Relaxed structures: R-3c LaAlO3(11-20) on F-43m AlSb(110)

2 cells of LaAlO3(11-20) on 3 of AlSb(110), with [2-201] along [1-1-2]; the film is strained by +0.1% and −0.2% in the plane and +0.1% along its normal. The learned potential PET-MAD placed the film on the substrate, for up to three pairs of terminations. DFT then relaxed up to 6 Å on each side of the interface, with the rest of the substrate held and the rest of the film rigid, and the same atoms of each slab alone.

The strained slab of R-3c LaAlO3(11-20) alone (28 Al, 28 La and 84 O atoms), relaxed in r2SCAN+rVV10:
140
Lattice="4.3594 6.1652 0 -8.7189 6.1652 0 0 0 32" pbc="T T F"
O 0.303 4.052 6.943
O 4.101 5.95 6.944
O -4.057 7.135 6.943
O -0.258 9.033 6.944
La 0.023 1.919 7.86
O -2.158 3.461 7.863
La -4.337 5.002 7.86
La 2.202 5.002 7.896
O -6.517 6.544 7.863
La -2.157 8.085 7.896
Al -0.904 4.865 8.035
O 0.024 6.543 7.971
Al -5.263 7.948 8.035
Al 0.949 8.221 8.035
O -4.336 9.625 7.971
Al -3.411 11.303 8.036
O -2.266 5.799 9.042
O 2.313 7.289 9.042
O -6.626 8.881 9.042
O -2.047 10.371 9.042
O -0.129 4.276 9.543
O -4.488 7.359 9.543
O 0.173 8.808 9.544
O -4.187 11.891 9.544
O 2.201 5.002 10.522
O -2.158 8.085 10.523
Al 1.115 3.47 10.635
La 0.022 6.543 10.634
Al 3.289 6.534 10.635
Al -3.245 6.553 10.635
La -4.338 9.626 10.635
Al -1.071 9.616 10.635
O 0.023 1.919 10.716
La -2.158 3.461 10.658
O -4.337 5.001 10.716
La -6.517 6.543 10.658
O -2.023 5.771 11.852
O 2.066 7.316 11.851
O -6.382 8.854 11.852
O -2.293 10.398 11.851
O 0.174 4.229 12.112
O -4.185 7.311 12.112
O -0.131 8.858 12.114
O -4.491 11.94 12.114
O -2.157 3.46 13.173
O -6.516 6.542 13.173
La 0.022 1.921 13.321
La -4.338 5.004 13.321
Al -1.068 5.002 13.321
La 2.201 5.003 13.323
Al -5.428 8.084 13.321
La -2.159 8.086 13.323
Al 1.112 8.084 13.321
Al -3.248 11.167 13.321
O 0.021 6.543 13.467
O -4.338 9.626 13.467
O -2.259 5.719 14.606
O 2.304 7.365 14.602
O -6.618 8.801 14.606
O -2.055 10.448 14.602
O -0.08 4.177 14.715
O -4.439 7.26 14.715
O 0.127 8.909 14.718
O -4.233 11.991 14.718
O 2.202 5.001 15.852
O -2.157 8.084 15.852
La -2.159 3.462 16.002
Al 1.112 3.46 16
La -6.518 6.545 16.002
Al -3.248 6.543 16
La 0.022 6.545 16
Al 3.291 6.543 16
La -4.338 9.628 16
Al -1.068 9.626 16
O 0.021 1.919 16.146
O -4.338 5.002 16.146
O -2.055 5.824 17.281
O 2.101 7.26 17.285
O -6.415 8.907 17.281
O -2.259 10.343 17.285
O 0.127 4.285 17.397
O -4.233 7.367 17.397
O -0.08 8.801 17.394
O -4.439 11.884 17.394
O -2.157 3.46 18.531
O -6.516 6.542 18.531
La 0.022 1.921 18.679
La -4.338 5.004 18.679
Al -1.068 5.002 18.679
La 2.201 5.003 18.681
Al -5.428 8.084 18.679
La -2.159 8.086 18.681
Al 1.112 8.084 18.679
Al -3.248 11.167 18.679
O 0.021 6.543 18.825
O -4.338 9.626 18.825
O -2.308 5.772 19.884
O 2.351 7.312 19.884
O -6.667 8.854 19.884
O -2.008 10.394 19.884
O -0.109 4.23 20.132
O -4.469 7.312 20.132
O 0.157 8.857 20.133
O -4.203 11.94 20.133
O 2.205 4.999 21.265
La 0.023 6.545 21.333
O -2.154 8.082 21.265
La -4.336 9.628 21.333
La -2.157 3.462 21.353
Al 1.109 3.454 21.357
La -6.516 6.544 21.353
Al -3.251 6.536 21.357
Al 3.297 6.548 21.357
Al -1.062 9.63 21.357
O 0.021 1.919 21.459
O -4.338 5.002 21.459
O -2.009 5.728 22.448
O 2.054 7.351 22.45
O -6.368 8.811 22.448
O -2.305 10.434 22.45
O 0.134 4.212 22.938
O -4.226 7.294 22.938
O -0.083 8.875 22.934
O -4.443 11.958 22.934
O -2.154 3.458 24.02
Al -1.228 5.138 23.956
O -6.513 6.541 24.02
Al 1.278 7.948 23.956
Al -5.587 8.22 23.956
Al -3.081 11.031 23.956
La 0.026 1.92 24.08
La -4.333 5.003 24.08
La 2.204 5.004 24.124
O 0.023 6.545 24.14
La -2.155 8.086 24.124
O -4.337 9.628 24.14
O 1.913 2.873 25.048
O -2.446 5.955 25.048
O 2.493 7.128 25.049
O -1.867 10.211 25.049

The interface (61 Al, 28 La, 84 O and 33 Sb atoms), relaxed in r2SCAN+rVV10:
206
Lattice="4.3594 6.1652 0 -8.7189 6.1652 0 0 0 56" pbc="T T F"
Sb -2.184 1.735 7.081
Sb -6.543 7.9 7.081
Sb -2.184 7.9 7.081
Al -0.007 0.486 7.891
Al -4.366 6.652 7.891
Al -0.007 6.652 7.891
Al -2.177 3.056 9.409
Al -6.537 9.221 9.409
Al -2.177 9.221 9.409
Sb -4.357 4.606 9.547
Sb 0.002 4.606 9.547
Sb -4.357 10.772 9.547
Al -0.001 0.02 11.707
Sb -2.178 1.57 11.661
Al -4.36 6.186 11.707
Al -0.001 6.186 11.707
Sb -6.538 7.736 11.661
Sb -2.178 7.736 11.661
Al -2.18 3.083 13.864
Al 2.18 3.083 13.864
Sb -4.359 4.624 13.864
Sb 0 4.624 13.864
Al -2.18 9.248 13.864
Sb -4.359 10.789 13.864
Al 0 0 16.044
Sb -2.18 1.541 16.044
Al -4.359 6.165 16.044
Al 0 6.165 16.044
Sb -6.539 7.707 16.044
Sb -2.18 7.707 16.044
Al -2.18 3.083 18.223
Al 2.18 3.083 18.223
Sb -4.359 4.624 18.223
Sb 0 4.624 18.223
Al -2.18 9.248 18.223
Sb -4.359 10.789 18.223
Al 0 0 20.403
Sb -2.18 1.541 20.403
Al -4.359 6.165 20.403
Al 0 6.165 20.403
Sb -6.539 7.707 20.403
Sb -2.18 7.707 20.403
Al -2.18 3.083 22.583
Al 2.18 3.083 22.583
Sb -4.359 4.624 22.583
Sb 0 4.624 22.583
Al -2.18 9.248 22.583
Sb -4.359 10.789 22.583
Al -0.059 6.165 24.735
Sb -6.476 7.645 24.704
Sb -2.186 7.736 24.722
Al -4.303 6.109 24.819
Al -8.706 6.179 24.762
Sb 2.131 7.677 24.799
Al 2.207 3.148 26.742
Sb -0.078 4.404 26.721
Al -2.021 9.279 26.867
Sb -4.271 10.767 26.919
Al -2.336 2.994 27.032
Sb -4.344 4.776 27.169
Sb -1.74 7.487 28.747
Al 0.065 0.119 28.97
Al 0.053 5.542 29.046
Al -4.276 6.901 29
Sb -6.631 8.133 29.061
Sb 1.988 7.481 29.209
O 0.01 4.489 30.493
O -4.383 11.878 30.639
O -4.189 7.001 30.795
O -1.881 10.272 30.837
La 0.098 1.874 31.794
O -2.263 3.548 31.789
La 2.305 4.953 31.777
La -2.224 8.184 31.809
Al -3.179 11.122 31.805
La -4.439 4.949 31.92
Al -0.998 4.962 31.927
Al -5.355 7.959 31.916
Al 1.181 8.085 31.912
O -4.347 9.533 31.932
O -6.573 6.583 31.99
O 0.049 6.6 31.982
O -2.209 5.816 33.036
O 2.38 7.334 33.018
O -6.626 8.934 32.951
O -0.082 4.158 33.245
O 0.053 8.867 33.153
O -4.313 11.877 33.225
O -2.16 10.429 33.324
O -4.45 7.306 33.372
O 2.158 5.018 34.368
La -2.15 3.458 34.529
Al 1.132 3.455 34.495
La -6.539 6.489 34.529
Al -3.225 6.54 34.531
La 0.014 6.537 34.501
Al 3.307 6.503 34.493
O -2.139 8.059 34.486
La -4.3 9.619 34.508
O 0.079 1.873 34.587
O -4.282 4.952 34.614
Al -1.078 9.593 34.561
O -2.018 5.754 35.762
O 2.132 7.274 35.764
O -6.38 8.879 35.751
O 0.138 4.222 35.922
O -0.029 8.778 35.886
O -2.201 10.324 35.883
O -4.433 11.863 35.912
O -4.198 7.287 35.978
O -2.147 3.44 37.049
O -6.507 6.522 37.049
La 0.034 1.896 37.197
La -4.326 4.978 37.197
Al -1.056 4.98 37.197
La 2.214 4.979 37.199
Al -5.416 8.063 37.197
La -2.146 8.061 37.199
Al 1.123 8.063 37.197
Al -3.236 11.145 37.197
O 0.034 6.521 37.343
O -4.326 9.604 37.343
O -2.249 5.699 38.478
O 2.314 7.346 38.481
O -6.609 8.781 38.478
O -2.046 10.428 38.481
O -0.072 4.156 38.594
O -4.431 7.239 38.594
O 0.135 8.887 38.591
O -4.225 11.97 38.591
O 2.212 4.981 39.728
O -2.147 8.063 39.728
La -2.146 3.437 39.878
Al 1.123 3.439 39.876
La -6.505 6.52 39.878
Al -3.236 6.521 39.876
La 0.034 6.519 39.876
Al 3.303 6.522 39.876
La -4.326 9.602 39.876
Al -1.056 9.604 39.876
O 0.034 1.898 40.022
O -4.326 4.98 40.022
O -2.046 5.804 41.16
O 2.11 7.24 41.157
O -6.405 8.887 41.16
O -2.249 10.323 41.157
O 0.135 4.263 41.269
O -4.225 7.346 41.269
O -0.072 8.78 41.273
O -4.431 11.862 41.273
O -2.147 3.44 42.406
O -6.507 6.522 42.406
La 0.034 1.896 42.555
La -4.326 4.978 42.555
Al -1.056 4.98 42.554
La 2.214 4.979 42.557
Al -5.416 8.063 42.554
La -2.146 8.061 42.557
Al 1.123 8.063 42.555
Al -3.236 11.145 42.555
O 0.034 6.521 42.7
O -4.326 9.604 42.7
O 2.343 7.304 43.783
O -2.016 10.387 43.783
O -0.012 4.128 43.868
O -2.203 5.67 43.895
O -4.371 7.211 43.868
O -6.562 8.752 43.895
O 0.161 8.87 43.978
O -4.198 11.953 43.978
O 2.257 4.951 45.115
O -2.102 8.033 45.115
Al 1.117 3.436 45.232
La -2.152 3.453 45.226
La -6.512 6.536 45.226
Al -3.243 6.519 45.232
La -0.011 6.53 45.203
Al 3.31 6.524 45.234
La -4.371 9.613 45.203
Al -1.05 9.606 45.234
O 0.017 1.908 45.358
O -4.342 4.99 45.358
O 0.03 4.341 46.421
O 2.05 7.292 46.367
O -4.329 7.423 46.421
O -2.309 10.375 46.367
O -2.148 5.803 46.678
O -0.059 8.842 46.742
O -6.507 8.885 46.678
O -4.418 11.924 46.742
Al 1.227 7.953 47.834
Al -3.133 11.035 47.834
O -2.233 3.508 47.933
Al -0.909 4.904 47.852
O -6.593 6.59 47.933
Al -5.268 7.987 47.852
La -0.019 1.93 47.961
La -4.378 5.012 47.961
La 2.159 5.007 47.98
La -2.2 8.089 47.98
O -0.108 6.611 48.1
O -4.468 9.694 48.1
O 0.285 4.009 48.942
O -4.074 7.091 48.942
O 2.47 7.123 48.905
O -1.889 10.206 48.905

The strained slab of R-3c LaAlO3(11-20) alone (28 Al, 28 La and 84 O atoms), relaxed in r2SCAN+rVV10:
140
Lattice="4.3594 6.1652 0 -8.7189 6.1652 0 0 0 32" pbc="T T F"
O 4.125 5.855 6.931
O -1.96 10.179 6.875
O 0.296 3.994 6.997
O -4.08 7.129 7.005
O -2.29 3.335 7.642
La -4.486 5.03 7.848
O 0.128 6.73 7.775
La 0.128 1.759 7.882
La 2.252 4.937 7.936
O -6.519 6.583 7.945
La -2.212 8.116 7.887
Al -3.255 11.115 7.851
Al -0.992 4.688 8.018
Al -5.273 7.936 8.133
O -4.39 9.558 8.109
Al 1.158 8.091 8.224
O -2.206 5.702 8.967
O -6.639 8.848 9.131
O 2.389 7.285 9.192
O 0.13 8.866 9.411
O -2.082 10.42 9.389
O -4.199 11.87 9.499
O -0.169 4.208 9.551
O -4.471 7.266 9.589
O 2.176 4.981 10.54
O -2.115 7.998 10.535
Al 1.131 3.415 10.672
La -6.544 6.455 10.679
Al -3.242 6.513 10.7
La 0.016 6.482 10.686
Al 3.324 6.481 10.676
La -4.293 9.625 10.665
Al -1.06 9.585 10.684
O 0.052 1.87 10.811
La -2.15 3.43 10.766
O -4.253 4.937 10.822
O -1.983 5.73 11.888
O 2.103 7.249 11.926
O -6.36 8.845 11.918
O -2.226 10.295 12.004
O 0.169 4.202 12.136
O -0.062 8.757 12.082
O -4.452 11.854 12.124
O -4.147 7.27 12.172
O -2.141 3.416 13.222
O -6.5 6.498 13.222
La 0.04 1.871 13.37
La -4.319 4.954 13.37
Al -1.05 4.956 13.37
La 2.22 4.955 13.373
Al -5.41 8.039 13.37
La -2.139 8.037 13.373
Al 1.13 8.039 13.37
Al -3.23 11.121 13.37
O 0.04 6.497 13.516
O -4.319 9.58 13.516
O -2.243 5.675 14.652
O 2.32 7.322 14.655
O -6.602 8.757 14.652
O -2.039 10.404 14.655
O -0.065 4.132 14.768
O -4.424 7.214 14.768
O 0.141 8.863 14.764
O -4.218 11.946 14.764
O 2.219 4.957 15.901
O -2.141 8.039 15.901
Al 1.13 3.415 16.049
Al -3.23 6.497 16.049
La 0.04 6.495 16.049
Al 3.309 6.497 16.049
La -4.319 9.578 16.049
Al -1.05 9.58 16.049
La -2.139 3.413 16.052
La -6.499 6.496 16.052
O 0.04 1.873 16.195
O -4.319 4.956 16.195
O -2.039 5.78 17.334
O 2.117 7.216 17.331
O -6.399 8.863 17.334
O -2.243 10.299 17.331
O 0.141 4.239 17.443
O -4.218 7.322 17.443
O -0.065 8.756 17.447
O -4.424 11.838 17.447
O -2.141 3.416 18.58
O -6.5 6.498 18.58
La 0.04 1.871 18.728
La -4.319 4.954 18.728
Al -1.05 4.956 18.728
La 2.22 4.955 18.73
Al -5.41 8.039 18.728
La -2.139 8.037 18.73
Al 1.13 8.039 18.728
Al -3.23 11.121 18.728
O 0.04 6.497 18.874
O -4.319 9.58 18.874
O -0.005 4.104 20.041
O -4.365 7.187 20.041
O 2.35 7.28 19.956
O -2.01 10.363 19.956
O -2.196 5.646 20.069
O -6.556 8.728 20.069
O 0.168 8.846 20.151
O -4.192 11.929 20.151
O 2.264 4.926 21.289
O -2.096 8.009 21.289
La -2.146 3.429 21.4
Al 1.123 3.412 21.406
La -6.505 6.511 21.4
Al -3.236 6.495 21.406
La -0.005 6.506 21.377
Al 3.316 6.5 21.408
La -4.364 9.588 21.377
Al -1.043 9.582 21.408
O 0.024 1.884 21.531
O -4.336 4.966 21.531
O 2.057 7.268 22.54
O -2.303 10.351 22.54
O 0.037 4.317 22.595
O -4.323 7.399 22.595
O -2.141 5.779 22.851
O -0.052 8.818 22.916
O -6.501 8.861 22.851
O -4.412 11.9 22.916
Al -0.902 4.88 24.025
Al 1.233 7.929 24.007
Al -5.261 7.963 24.025
Al -3.126 11.011 24.007
La -0.012 1.905 24.134
O -2.227 3.484 24.106
La -4.372 4.988 24.134
O -6.587 6.566 24.106
La 2.166 4.983 24.153
La -2.194 8.065 24.153
O -0.102 6.587 24.274
O -4.461 9.67 24.274
O 0.292 3.985 25.116
O -4.068 7.067 25.116
O 2.477 7.099 25.079
O -1.883 10.182 25.079

The interface (61 Al, 28 La, 84 O and 33 Sb atoms), relaxed in r2SCAN+rVV10:
206
Lattice="4.3594 6.1652 0 -8.7189 6.1652 0 0 0 56" pbc="T T F"
Sb -2.184 1.735 7.053
Sb -6.543 7.9 7.053
Sb -2.184 7.9 7.053
Al -0.007 0.486 7.863
Al -4.366 6.652 7.863
Al -0.007 6.652 7.863
Al -2.177 3.056 9.381
Al -6.537 9.221 9.381
Al -2.177 9.221 9.381
Sb -4.357 4.606 9.519
Sb 0.002 4.606 9.519
Sb -4.357 10.772 9.519
Sb -2.178 1.57 11.634
Sb -6.538 7.736 11.634
Sb -2.178 7.736 11.634
Al -0.001 0.02 11.679
Al -4.36 6.186 11.679
Al -0.001 6.186 11.679
Al -2.18 3.083 13.836
Al 2.18 3.083 13.836
Sb -4.359 4.624 13.836
Sb 0 4.624 13.836
Al -2.18 9.248 13.836
Sb -4.359 10.789 13.836
Al 0 0 16.016
Sb -2.18 1.541 16.016
Al -4.359 6.165 16.016
Al 0 6.165 16.016
Sb -6.539 7.707 16.016
Sb -2.18 7.707 16.016
Al -2.18 3.083 18.195
Al 2.18 3.083 18.195
Sb -4.359 4.624 18.195
Sb 0 4.624 18.195
Al -2.18 9.248 18.195
Sb -4.359 10.789 18.195
Al 0 0 20.375
Sb -2.18 1.541 20.375
Al -4.359 6.165 20.375
Al 0 6.165 20.375
Sb -6.539 7.707 20.375
Sb -2.18 7.707 20.375
Al -2.18 3.083 22.555
Al 2.18 3.083 22.555
Sb -4.359 4.624 22.555
Sb 0 4.624 22.555
Al -2.18 9.248 22.555
Sb -4.359 10.789 22.555
Al -4.416 6.157 24.712
Al -0.004 6.183 24.742
Sb -6.558 7.702 24.656
Sb 2.222 7.666 24.705
Sb -2.237 7.688 24.773
Al -4.333 12.272 24.798
Sb -4.463 4.445 26.746
Al -2.176 3.169 26.76
Al -6.409 9.277 26.754
Sb 0.084 4.599 26.9
Al -2.341 9.155 27.018
Sb -4.378 10.912 27.132
Sb -6.252 7.553 28.68
Al 0.015 0.683 28.981
Al 0.049 6.275 28.966
Sb -2.307 1.959 29.083
Al -4.385 5.645 29.054
Sb -2.325 7.461 29.163
O -4.392 4.52 30.471
O 0.002 5.756 30.673
O 0.155 0.758 30.78
O -4.59 9.154 30.951
La -2.143 4.989 31.706
O 0.088 3.379 31.77
La -6.494 8.085 31.791
La -0.022 8.126 31.78
Al -0.967 1.79 31.876
O -4.405 6.616 31.932
Al -3.35 8.173 31.852
Al -5.319 4.994 31.965
Al 1.006 5.008 31.98
O 2.184 6.465 32.031
O -2.085 9.65 31.988
La -4.331 11.079 31.974
O -2.186 2.798 32.95
O -2.068 7.157 32.95
O 2.244 4.086 33.072
O -6.562 5.835 33.076
O -4.27 4.308 33.231
O 0.006 5.594 33.32
O -0.03 1.242 33.359
O -4.178 8.747 33.447
O 0.037 8.063 34.34
Al -3.244 3.446 34.502
La 0.024 3.414 34.538
La -4.309 6.547 34.526
Al -1.045 6.515 34.508
La 2.206 6.515 34.549
O -4.35 11.162 34.488
Al -7.619 6.54 34.556
Al -5.39 9.586 34.58
La -2.143 9.617 34.558
O -2.156 4.983 34.662
O -6.489 8.055 34.669
O -2.179 2.574 35.814
O 2.218 4.292 35.844
O -2.126 7.399 35.808
O 0.003 1.045 35.927
O -4.371 4.099 35.883
O -6.536 5.668 35.851
O 0.063 5.88 35.912
O -4.31 8.948 35.965
O 0.032 3.441 37.071
O -4.327 6.523 37.071
Al -1.058 1.9 37.219
Al -5.418 4.983 37.219
La -2.148 4.985 37.219
Al 1.121 4.983 37.219
La -6.508 8.067 37.219
Al -3.238 8.066 37.219
La 0.031 8.067 37.221
La -4.329 11.149 37.221
O 2.211 6.524 37.365
O -2.148 9.607 37.365
O 0.134 1.181 38.5
O -4.225 4.264 38.5
O -0.069 5.7 38.503
O -4.429 8.783 38.503
O -2.043 2.724 38.616
O 2.11 4.158 38.613
O -6.403 5.807 38.616
O -2.25 7.241 38.613
O 0.032 8.065 39.749
O -4.327 11.147 39.749
Al -3.238 3.442 39.898
La 0.031 3.443 39.9
Al -7.598 6.524 39.898
La -4.329 6.526 39.9
Al -1.058 6.524 39.898
La 2.211 6.526 39.898
Al -5.418 9.607 39.898
La -2.148 9.609 39.898
O -2.148 4.983 40.043
O -6.508 8.065 40.043
O -0.069 1.076 41.182
O -4.429 4.159 41.182
O 0.134 5.805 41.179
O -4.225 8.888 41.179
O -2.25 2.617 41.291
O 2.316 4.266 41.295
O -6.609 5.699 41.291
O -2.043 7.348 41.295
O 0.032 3.441 42.428
O -4.327 6.523 42.428
Al -1.058 1.9 42.577
Al -5.418 4.983 42.577
La -2.148 4.985 42.577
Al 1.121 4.983 42.577
La -6.508 8.067 42.577
Al -3.238 8.066 42.577
La 0.031 8.067 42.579
La -4.329 11.149 42.579
O 2.211 6.524 42.722
O -2.148 9.607 42.722
O -2.142 2.791 43.841
O 2.207 4.092 43.84
O -6.502 5.873 43.841
O -2.152 7.175 43.84
O 0.036 1.223 43.972
O -4.324 4.306 43.972
O 0.029 5.659 43.972
O -4.33 8.742 43.972
La 0.032 3.444 45.25
La -4.327 6.526 45.25
La 2.212 6.526 45.234
O 0.033 8.065 45.154
La -2.147 9.609 45.234
O -4.327 11.148 45.154
Al -3.223 3.44 45.255
Al -7.582 6.523 45.255
Al -1.072 6.525 45.255
Al -5.431 9.607 45.255
O -2.145 4.982 45.367
O -6.505 8.065 45.367
O -2.077 2.543 46.375
O 2.142 4.338 46.374
O -6.437 5.625 46.375
O -2.217 7.42 46.374
O 0.073 1.041 46.812
O -4.286 4.124 46.812
O -0.006 5.843 46.812
O -4.366 8.925 46.812
Al -1.244 2.01 47.867
O 0.032 3.441 47.928
Al 1.312 4.873 47.867
Al -5.604 5.093 47.867
O -4.328 6.524 47.928
Al -3.048 7.955 47.867
La -2.148 4.985 47.977
La -6.508 8.067 47.977
La 0.035 8.066 48.021
La -4.325 11.149 48.021
O 2.214 6.523 48.061
O -2.145 9.605 48.061
O -2.425 2.892 48.957
O 2.489 3.99 48.958
O -6.784 5.975 48.957
O -1.871 7.073 48.958

The strained slab of R-3c LaAlO3(11-20) alone (28 Al, 28 La and 84 O atoms), relaxed in r2SCAN+rVV10:
140
Lattice="4.3594 6.1652 0 -8.7189 6.1652 0 0 0 32" pbc="T T F"
O 0.288 0.902 6.933
O -4.072 3.985 6.933
O -0.25 5.955 6.933
O -4.61 9.037 6.933
O 0.019 3.429 7.838
O -4.34 6.511 7.838
La -2.161 4.971 7.859
La -6.52 8.053 7.859
La 0.019 8.053 7.899
La -4.34 11.136 7.899
Al -0.881 1.777 8.022
Al -5.241 4.86 8.022
Al 0.919 5.081 8.022
O 2.198 6.512 7.965
Al -3.44 8.164 8.022
O -2.162 9.595 7.965
O -2.204 2.75 9.065
O 2.242 4.109 9.064
O -6.563 5.833 9.065
O -2.117 7.192 9.064
O -0.056 1.246 9.515
O -4.416 4.328 9.515
O 0.093 5.611 9.515
O -4.267 8.693 9.516
O 0.02 8.052 10.509
O -4.339 11.134 10.508
Al -3.27 3.431 10.635
Al -7.63 6.514 10.635
Al -1.052 6.51 10.635
La 2.198 6.512 10.638
Al -5.412 9.592 10.635
La -2.161 9.594 10.637
La 0.019 3.429 10.654
O -2.162 4.971 10.73
La -4.341 6.511 10.654
O -6.522 8.054 10.731
O -2.163 2.562 11.912
O 2.201 4.298 11.911
O -6.523 5.644 11.912
O -2.159 7.38 11.911
O 0.011 0.994 12.051
O -4.348 4.077 12.051
O 0.024 5.862 12.052
O -4.336 8.945 12.052
O 0.02 3.428 13.173
O -4.34 6.511 13.173
Al -1.071 1.887 13.321
Al -5.431 4.97 13.321
La -2.161 4.972 13.321
Al 1.109 4.97 13.321
La -6.521 8.055 13.321
Al -3.251 8.053 13.321
La 0.018 8.054 13.324
La -4.341 11.137 13.324
O 2.198 6.511 13.467
O -2.161 9.594 13.467
O 0.121 1.169 14.603
O -4.238 4.251 14.603
O -0.082 5.687 14.606
O -4.441 8.77 14.606
O -2.056 2.712 14.719
O 2.097 4.145 14.715
O -6.416 5.794 14.719
O -2.263 7.228 14.715
O 0.02 8.052 15.852
O -4.34 11.134 15.852
Al -3.251 3.429 16
La 0.018 3.43 16.003
Al -7.61 6.511 16
La -4.341 6.513 16.003
Al -1.071 6.511 16
La 2.198 6.513 16
Al -5.431 9.594 16
La -2.161 9.596 16
O -2.161 4.97 16.146
O -6.521 8.053 16.146
O -0.082 1.063 17.285
O -4.441 4.146 17.285
O 0.121 5.792 17.282
O -4.238 8.875 17.282
O -2.263 2.604 17.394
O 2.303 4.253 17.397
O -6.622 5.687 17.394
O -2.056 7.335 17.397
O 0.02 3.428 18.531
O -4.34 6.511 18.531
Al -1.071 1.887 18.679
Al -5.431 4.97 18.679
La -2.161 4.972 18.679
Al 1.109 4.97 18.679
La -6.521 8.055 18.679
Al -3.251 8.053 18.679
La 0.018 8.054 18.681
La -4.341 11.137 18.681
O 2.198 6.511 18.825
O -2.161 9.594 18.825
O -2.155 2.778 19.943
O 2.194 4.079 19.943
O -6.515 5.86 19.943
O -2.165 7.162 19.943
O 0.023 1.21 20.074
O -4.337 4.293 20.074
O 0.016 5.646 20.075
O -4.343 8.729 20.075
La 2.199 6.513 21.336
O 0.02 8.052 21.256
La -2.16 9.596 21.336
O -4.34 11.135 21.256
Al -3.236 3.427 21.358
La 0.019 3.431 21.352
Al -7.595 6.51 21.358
La -4.34 6.513 21.352
Al -1.085 6.512 21.358
Al -5.444 9.595 21.358
O -2.158 4.969 21.47
O -6.518 8.052 21.47
O -2.09 2.53 22.477
O 2.129 4.325 22.477
O -6.45 5.613 22.477
O -2.23 7.407 22.477
O 0.061 1.028 22.915
O -4.299 4.111 22.915
O -0.019 5.83 22.914
O -4.379 8.912 22.914
Al -1.257 1.997 23.97
O 0.019 3.429 24.03
Al 1.299 4.86 23.969
Al -5.617 5.08 23.97
O -4.341 6.511 24.03
Al -3.061 7.942 23.969
La -2.161 4.972 24.08
La -6.52 8.054 24.08
La 0.022 8.053 24.123
La -4.338 11.136 24.123
O 2.201 6.51 24.163
O -2.158 9.592 24.163
O -2.438 2.879 25.059
O 2.476 3.977 25.06
O -6.797 5.962 25.059
O -1.884 7.06 25.06
